Relaxed structures from a DFT study of CH3CH(CH3)OH adsorbed on Rh(111)

They can include metastable forms and reference structures, such as a clean host or a free molecule. Learned potentials proposed many of the starting structures, and made any amorphous part.

A slab (C3H8ORh64), relaxed in rev-vdW-DF2 with the first 32 atoms held:
76
Lattice="10.7803 0 0 -5.3901 9.336 0 0 0 25" pbc="T T F"
Rh 0 1.556 6
Rh 2.695 1.556 6
Rh 5.39 1.556 6
Rh 8.085 1.556 6
Rh -1.347 3.89 6
Rh 1.347 3.89 6
Rh 4.043 3.89 6
Rh 6.738 3.89 6
Rh -2.695 6.224 6
Rh 0 6.224 6
Rh 2.695 6.224 6
Rh 5.39 6.224 6
Rh -4.043 8.558 6
Rh -1.348 8.558 6
Rh 1.348 8.558 6
Rh 4.043 8.558 6
Rh 1.347 0.778 8.2
Rh 4.043 0.778 8.2
Rh 6.738 0.778 8.2
Rh 9.433 0.778 8.2
Rh 0 3.112 8.2
Rh 2.695 3.112 8.2
Rh 5.39 3.112 8.2
Rh 8.085 3.112 8.2
Rh -1.347 5.446 8.2
Rh 1.347 5.446 8.2
Rh 4.043 5.446 8.2
Rh 6.738 5.446 8.2
Rh -2.695 7.78 8.2
Rh 0 7.78 8.2
Rh 2.695 7.78 8.2
Rh 5.39 7.78 8.2
Rh 2.689 0.003 10.365
Rh 5.384 0.003 10.36
Rh 8.08 0.001 10.364
Rh 10.773 0.002 10.364
Rh 1.342 2.338 10.364
Rh 4.035 2.339 10.365
Rh 6.732 2.338 10.366
Rh 9.426 2.338 10.367
Rh -0.004 4.673 10.363
Rh 2.689 4.679 10.38
Rh 5.383 4.673 10.364
Rh 8.079 4.671 10.365
Rh -1.352 7.006 10.361
Rh 1.346 7.003 10.38
Rh 4.027 7 10.387
Rh 6.729 7.006 10.365
Rh -0.007 1.561 12.533
Rh 2.686 1.558 12.532
Rh 5.383 1.557 12.531
Rh 8.078 1.561 12.534
Rh -1.357 3.894 12.534
Rh 1.332 3.885 12.526
Rh 4.05 3.879 12.528
Rh 6.735 3.893 12.532
Rh -2.701 6.23 12.532
Rh -0.029 6.23 12.525
Rh 5.401 6.229 12.528
Rh -4.05 8.565 12.533
Rh -1.358 8.564 12.533
Rh 1.331 8.58 12.527
Rh 4.039 8.572 12.527
Rh 2.697 6.225 12.601
O 2.511 6.316 14.831
H 1.728 6.909 14.849
H 1.608 4.433 14.92
H 4.094 4.236 15.036
C 2.191 5.101 15.596
C 3.506 4.447 15.949
H 3.327 3.49 16.46
H 0.397 5.956 16.468
H 4.107 5.101 16.599
C 1.339 5.484 16.79
H 1.079 4.584 17.366
H 1.881 6.177 17.45

A slab (C3H8ORh64), relaxed in rev-vdW-DF2 with the first 32 atoms held:
76
Lattice="10.7803 0 0 -5.3901 9.336 0 0 0 25" pbc="T T F"
Rh 0 1.556 6
Rh 2.695 1.556 6
Rh 5.39 1.556 6
Rh 8.085 1.556 6
Rh -1.347 3.89 6
Rh 1.347 3.89 6
Rh 4.043 3.89 6
Rh 6.738 3.89 6
Rh -2.695 6.224 6
Rh 0 6.224 6
Rh 2.695 6.224 6
Rh 5.39 6.224 6
Rh -4.043 8.558 6
Rh -1.348 8.558 6
Rh 1.348 8.558 6
Rh 4.043 8.558 6
Rh 1.347 0.778 8.2
Rh 4.043 0.778 8.2
Rh 6.738 0.778 8.2
Rh 9.433 0.778 8.2
Rh 0 3.112 8.2
Rh 2.695 3.112 8.2
Rh 5.39 3.112 8.2
Rh 8.085 3.112 8.2
Rh -1.347 5.446 8.2
Rh 1.347 5.446 8.2
Rh 4.043 5.446 8.2
Rh 6.738 5.446 8.2
Rh -2.695 7.78 8.2
Rh 0 7.78 8.2
Rh 2.695 7.78 8.2
Rh 5.39 7.78 8.2
Rh 2.688 0.006 10.365
Rh 5.385 0.004 10.367
Rh 8.079 0.004 10.366
Rh 10.776 0.006 10.364
Rh 1.342 2.349 10.388
Rh 4.035 2.339 10.365
Rh 6.731 2.337 10.366
Rh 9.429 2.338 10.364
Rh 0 4.669 10.38
Rh 2.685 4.669 10.38
Rh 5.385 4.673 10.361
Rh 8.082 4.671 10.364
Rh -1.352 7.004 10.363
Rh 1.343 7.004 10.363
Rh 4.038 7.005 10.361
Rh 6.732 7.006 10.365
Rh -0.014 1.548 12.527
Rh 2.695 1.549 12.53
Rh 5.383 1.56 12.534
Rh 8.074 1.557 12.531
Rh -1.377 3.889 12.527
Rh 4.053 3.893 12.527
Rh 6.726 3.896 12.531
Rh -2.706 6.231 12.531
Rh -0.014 6.244 12.528
Rh 2.698 6.243 12.522
Rh 5.383 6.23 12.533
Rh -4.05 8.561 12.532
Rh -1.356 8.563 12.531
Rh 1.341 8.564 12.533
Rh 4.034 8.561 12.533
Rh 1.334 3.889 12.601
O 1.476 4.032 14.836
H 2.386 4.402 14.856
H 0.292 5.755 14.863
H -1.11 3.698 15.066
C 0.587 4.943 15.57
C -0.634 4.143 15.961
H -1.375 4.797 16.442
H 2.222 6.114 16.382
H -0.365 3.327 16.648
C 1.347 5.544 16.735
H 0.698 6.241 17.284
H 1.684 4.76 17.429

A slab (C3H8ORh64), relaxed in rev-vdW-DF2 with the first 32 atoms held:
76
Lattice="10.7803 0 0 -5.3901 9.336 0 0 0 25" pbc="T T F"
Rh 0 1.556 6
Rh 2.695 1.556 6
Rh 5.39 1.556 6
Rh 8.085 1.556 6
Rh -1.347 3.89 6
Rh 1.347 3.89 6
Rh 4.043 3.89 6
Rh 6.738 3.89 6
Rh -2.695 6.224 6
Rh 0 6.224 6
Rh 2.695 6.224 6
Rh 5.39 6.224 6
Rh -4.043 8.558 6
Rh -1.348 8.558 6
Rh 1.348 8.558 6
Rh 4.043 8.558 6
Rh 1.347 0.778 8.2
Rh 4.043 0.778 8.2
Rh 6.738 0.778 8.2
Rh 9.433 0.778 8.2
Rh 0 3.112 8.2
Rh 2.695 3.112 8.2
Rh 5.39 3.112 8.2
Rh 8.085 3.112 8.2
Rh -1.347 5.446 8.2
Rh 1.347 5.446 8.2
Rh 4.043 5.446 8.2
Rh 6.738 5.446 8.2
Rh -2.695 7.78 8.2
Rh 0 7.78 8.2
Rh 2.695 7.78 8.2
Rh 5.39 7.78 8.2
Rh 2.689 0.003 10.364
Rh 5.383 0.003 10.359
Rh 8.08 0.001 10.363
Rh 10.773 0.002 10.364
Rh 1.343 2.34 10.364
Rh 4.036 2.341 10.366
Rh 6.732 2.338 10.365
Rh 9.427 2.338 10.366
Rh -0.004 4.673 10.363
Rh 2.689 4.68 10.383
Rh 5.383 4.673 10.363
Rh 8.079 4.672 10.364
Rh -1.351 7.006 10.362
Rh 1.347 7.003 10.381
Rh 4.027 7 10.386
Rh 6.729 7.006 10.364
Rh -0.009 1.56 12.532
Rh 2.687 1.556 12.531
Rh 5.383 1.557 12.531
Rh 8.078 1.562 12.534
Rh -1.359 3.894 12.531
Rh 1.33 3.884 12.526
Rh 4.047 3.878 12.528
Rh 6.735 3.893 12.531
Rh -2.701 6.23 12.531
Rh -0.027 6.231 12.527
Rh 5.403 6.23 12.525
Rh -4.05 8.565 12.532
Rh -1.357 8.565 12.533
Rh 1.33 8.581 12.524
Rh 4.039 8.574 12.525
Rh 2.697 6.224 12.612
O 2.596 6.492 14.852
H 1.751 6.987 14.898
H 1.496 3.937 14.973
H 4.03 4.172 14.96
H 4.803 5.526 15.836
C 1.451 4.562 15.888
C 3.974 4.806 15.868
H 0.493 5.103 15.886
C 2.636 5.508 15.943
H 4.103 4.147 16.739
H 1.466 3.885 16.755
H 2.591 6.112 16.867

A slab (C3H8ORh64), relaxed in rev-vdW-DF2 with the first 32 atoms held:
76
Lattice="10.7803 0 0 -5.3901 9.336 0 0 0 25" pbc="T T F"
Rh 0 1.556 6
Rh 2.695 1.556 6
Rh 5.39 1.556 6
Rh 8.085 1.556 6
Rh -1.347 3.89 6
Rh 1.347 3.89 6
Rh 4.043 3.89 6
Rh 6.738 3.89 6
Rh -2.695 6.224 6
Rh 0 6.224 6
Rh 2.695 6.224 6
Rh 5.39 6.224 6
Rh -4.043 8.558 6
Rh -1.348 8.558 6
Rh 1.348 8.558 6
Rh 4.043 8.558 6
Rh 1.347 0.778 8.2
Rh 4.043 0.778 8.2
Rh 6.738 0.778 8.2
Rh 9.433 0.778 8.2
Rh 0 3.112 8.2
Rh 2.695 3.112 8.2
Rh 5.39 3.112 8.2
Rh 8.085 3.112 8.2
Rh -1.347 5.446 8.2
Rh 1.347 5.446 8.2
Rh 4.043 5.446 8.2
Rh 6.738 5.446 8.2
Rh -2.695 7.78 8.2
Rh 0 7.78 8.2
Rh 2.695 7.78 8.2
Rh 5.39 7.78 8.2
Rh 2.69 0.005 10.364
Rh 5.383 0.005 10.364
Rh 8.08 0.004 10.366
Rh 10.774 0.004 10.367
Rh 1.343 2.339 10.365
Rh 4.036 2.348 10.386
Rh 6.73 2.339 10.365
Rh 9.427 2.337 10.366
Rh -0.003 4.671 10.364
Rh 2.694 4.67 10.382
Rh 5.378 4.668 10.38
Rh 8.079 4.672 10.364
Rh -1.353 7.005 10.364
Rh 1.341 7.004 10.359
Rh 4.037 7.004 10.364
Rh 6.733 7.005 10.361
Rh 2.678 1.549 12.526
Rh 5.391 1.541 12.527
Rh -0.009 1.56 12.533
Rh 8.081 1.558 12.532
Rh -1.355 3.896 12.531
Rh 1.326 3.893 12.53
Rh 6.747 3.897 12.529
Rh -2.703 6.231 12.533
Rh -0.008 6.229 12.532
Rh 2.682 6.245 12.527
Rh 5.386 6.246 12.522
Rh -4.051 8.562 12.533
Rh -1.356 8.559 12.531
Rh 1.341 8.559 12.53
Rh 4.035 8.564 12.535
Rh 4.04 3.886 12.601
O 4.034 4.065 14.834
H 6.118 3.929 14.917
H 3.889 5.036 14.864
H 5.066 1.667 15.045
C 5.252 3.752 15.596
C 5.178 2.286 15.955
H 6.103 1.973 16.459
H 5.39 5.737 16.46
H 4.318 2.086 16.612
C 5.341 4.686 16.787
H 6.255 4.473 17.359
H 4.473 4.556 17.451

A slab (C3H8ORh64), relaxed in rev-vdW-DF2 with the first 32 atoms held:
76
Lattice="10.7803 0 0 -5.3901 9.336 0 0 0 25" pbc="T T F"
Rh 0 1.556 6
Rh 2.695 1.556 6
Rh 5.39 1.556 6
Rh 8.085 1.556 6
Rh -1.347 3.89 6
Rh 1.347 3.89 6
Rh 4.043 3.89 6
Rh 6.738 3.89 6
Rh -2.695 6.224 6
Rh 0 6.224 6
Rh 2.695 6.224 6
Rh 5.39 6.224 6
Rh -4.043 8.558 6
Rh -1.348 8.558 6
Rh 1.348 8.558 6
Rh 4.043 8.558 6
Rh 1.347 0.778 8.2
Rh 4.043 0.778 8.2
Rh 6.738 0.778 8.2
Rh 9.433 0.778 8.2
Rh 0 3.112 8.2
Rh 2.695 3.112 8.2
Rh 5.39 3.112 8.2
Rh 8.085 3.112 8.2
Rh -1.347 5.446 8.2
Rh 1.347 5.446 8.2
Rh 4.043 5.446 8.2
Rh 6.738 5.446 8.2
Rh -2.695 7.78 8.2
Rh 0 7.78 8.2
Rh 2.695 7.78 8.2
Rh 5.39 7.78 8.2
Rh 2.689 0.003 10.367
Rh 5.386 0.005 10.364
Rh 8.079 0.009 10.381
Rh 10.772 0.003 10.363
Rh 1.341 2.337 10.364
Rh 4.04 2.337 10.364
Rh 6.741 2.332 10.386
Rh 9.421 2.333 10.381
Rh -0.006 4.67 10.364
Rh 2.69 4.671 10.365
Rh 5.387 4.668 10.364
Rh 8.08 4.67 10.364
Rh -1.353 7.005 10.366
Rh 1.343 7.004 10.36
Rh 4.035 7.005 10.361
Rh 6.732 7.005 10.366
Rh 0.008 1.558 12.528
Rh 2.687 1.561 12.532
Rh 5.368 1.558 12.53
Rh -1.35 3.912 12.526
Rh 1.343 3.895 12.531
Rh 4.032 3.896 12.532
Rh 6.721 3.911 12.529
Rh -2.704 6.233 12.532
Rh -0.006 6.231 12.533
Rh 2.686 6.227 12.533
Rh 5.379 6.229 12.532
Rh 1.331 8.55 12.525
Rh 4.043 8.544 12.525
Rh -4.049 8.561 12.534
Rh -1.355 8.562 12.534
Rh 8.078 1.568 12.6
O 8.071 1.395 14.834
H 7.89 0.43 14.865
H -0.622 1.444 14.921
H -1.571 3.75 15.034
C 9.299 1.662 15.597
C -1.494 3.132 15.948
H -0.558 3.406 16.457
H 3.96 9.014 16.474
H 8.432 3.373 16.598
C 9.345 0.732 16.794
H -0.515 0.909 17.368
H 8.482 0.904 17.454
